Relaxed structures: Hg0.6875Cd0.3125Te/Hg0.125Zn0.375Cd0.5Te on CdTe(110)

Each layer is strained to the substrate's lattice, and an alloy is one quasirandom cell.

Bulk Hg0.125Zn0.375Cd0.5Te, strained in its (110) plane (8 Cd, 2 Hg, 16 Te and 6 Zn atoms), relaxed in r2SCAN+rVV10:
32
Lattice="9.232 0 0 0 13.056 0 0 0 8.8089" pbc="T T T"
Te 6.911 4.825 0.998
Te 2.301 11.35 1.001
Hg 9.184 12.953 1.048
Te 2.318 4.951 1.103
Cd 4.657 6.551 1.051
Cd 9.189 6.56 1.059
Te 6.931 11.228 1.103
Cd 4.659 12.97 1.06
Te 0.007 1.607 3.302
Cd 6.917 3.231 3.35
Te 4.733 8.252 3.304
Cd 2.297 9.749 3.343
Zn 6.932 9.763 3.348
Te 4.619 1.527 3.409
Cd 2.324 3.237 3.356
Te 9.114 8.189 3.403
Te 2.197 5.083 5.511
Te 6.817 11.351 5.51
Hg 9.188 12.941 5.549
Zn 4.652 12.99 5.55
Te 7.035 4.96 5.609
Cd 4.653 6.541 5.55
Zn 9.197 6.602 5.553
Te 2.414 11.469 5.604
Te 4.736 1.654 7.603
Te -0.001 8.313 7.61
Te 9.119 1.734 7.7
Cd 2.322 3.23 7.662
Zn 6.919 3.253 7.659
Te 4.609 8.375 7.701
Zn 2.3 9.796 7.664
Zn 6.926 9.77 7.669

A superlattice of the two layers (26 Cd, 26 Hg, 64 Te and 12 Zn atoms), relaxed in r2SCAN:
128
Lattice="9.232 0 0 0 13.056 0 0 0 36.1109" pbc="T T T"
Te 6.913 4.834 1.034
Te 6.931 11.323 1.032
Te 2.296 11.362 1.05
Hg 4.641 6.536 1.135
Hg 9.201 6.536 1.051
Hg 4.631 13 1.063
Hg 9.214 13.001 1.15
Te 2.311 4.921 1.158
Te 4.614 1.579 3.383
Te 9.23 1.595 3.447
Hg 2.309 3.235 3.432
Hg 6.92 3.239 3.377
Te 9.219 8.128 3.404
Hg 2.304 9.766 3.391
Cd 6.922 9.775 3.4
Te 4.625 8.139 3.469
Te 2.31 4.865 5.746
Te 6.918 4.857 5.704
Hg 9.228 6.498 5.72
Te 2.302 11.39 5.718
Te 6.932 11.393 5.718
Hg 4.614 13.032 5.718
Cd 4.616 6.493 5.757
Cd 0.001 13.029 5.753
Te 4.617 1.596 8.04
Hg 6.924 3.237 8.027
Te -0.001 8.136 8.036
Te 4.62 8.139 8.047
Cd 2.311 9.76 8.028
Cd 6.925 9.77 8.036
Te 0.002 1.603 8.052
Hg 2.311 3.237 8.058
Te 6.926 4.866 10.344
Te 2.31 11.385 10.342
Te 2.31 4.874 10.364
Hg 0 6.508 10.358
Hg 4.621 6.502 10.358
Te 6.927 11.377 10.364
Hg 0.001 13.019 10.354
Hg 4.62 13.024 10.358
Te 0.002 1.604 12.656
Te 4.62 1.595 12.676
Hg 2.313 3.235 12.67
Hg 6.925 3.236 12.657
Te 4.624 8.138 12.667
Te 9.227 8.134 12.681
Hg 2.308 9.766 12.663
Cd 6.925 9.776 12.694
Te 2.314 4.86 14.989
Te 6.921 4.865 14.977
Hg 0.003 6.493 14.993
Cd 4.615 6.494 14.958
Te 2.303 11.405 14.976
Te 6.935 11.399 15.014
Cd 0.001 13.037 14.96
Hg 4.617 13.038 15.004
Te 4.623 8.154 17.241
Te 0.003 1.608 17.267
Te 4.626 1.59 17.342
Hg 2.318 3.248 17.323
Hg 6.926 3.245 17.299
Te 0.004 8.141 17.312
Cd 2.311 9.771 17.281
Cd 6.933 9.777 17.335
Hg 9.199 12.998 19.544
Te 2.318 4.935 19.599
Te 6.923 4.89 19.609
Cd 4.641 6.552 19.556
Te 2.312 11.4 19.587
Cd 9.215 6.551 19.652
Te 6.927 11.312 19.725
Cd 4.645 13.007 19.653
Te 0.008 1.636 21.814
Te 4.727 8.275 21.801
Cd 2.322 3.261 21.879
Cd 6.926 3.254 21.922
Cd 2.301 9.777 21.906
Zn 6.927 9.786 21.915
Te 4.622 1.579 21.98
Te 9.12 8.226 21.96
Te 2.197 5.114 24.032
Cd 4.652 6.575 24.063
Zn 9.199 6.628 24.102
Te 6.808 11.379 24.069
Zn 4.652 13.032 24.106
Hg 9.184 12.962 24.063
Te 7.036 4.999 24.168
Te 2.418 11.503 24.163
Te 4.743 1.697 26.153
Te 9.123 1.759 26.226
Cd 2.321 3.264 26.189
Zn 6.935 3.293 26.218
Te 9.225 8.345 26.155
Te 4.602 8.396 26.233
Zn 2.296 9.827 26.221
Zn 6.913 9.796 26.222
Te 6.913 4.861 28.362
Te 2.313 4.978 28.444
Cd 4.651 6.579 28.399
Cd 9.19 6.589 28.406
Te 2.299 11.381 28.361
Cd 4.654 13.002 28.406
Hg 9.179 12.987 28.395
Te 6.923 11.261 28.451
Te 0.005 1.631 30.662
Te 4.615 1.567 30.744
Cd 2.317 3.27 30.701
Cd 6.92 3.259 30.707
Te 9.111 8.22 30.746
Te 4.725 8.271 30.662
Cd 2.295 9.777 30.701
Zn 6.921 9.781 30.68
Te 6.806 11.375 32.826
Te 2.197 5.115 32.859
Cd 4.652 6.573 32.924
Zn 9.195 6.62 32.884
Zn 4.651 13.025 32.873
Hg 9.181 12.959 32.913
Te 7.033 4.989 32.964
Te 2.417 11.496 32.963
Te 4.737 1.695 34.909
Te 9.223 8.337 34.932
Cd 2.323 3.244 34.992
Zn 6.931 3.267 35.004
Zn 2.294 9.807 35.015
Zn 6.915 9.793 34.978
Te 9.127 1.754 35.07
Te 4.605 8.392 35.087
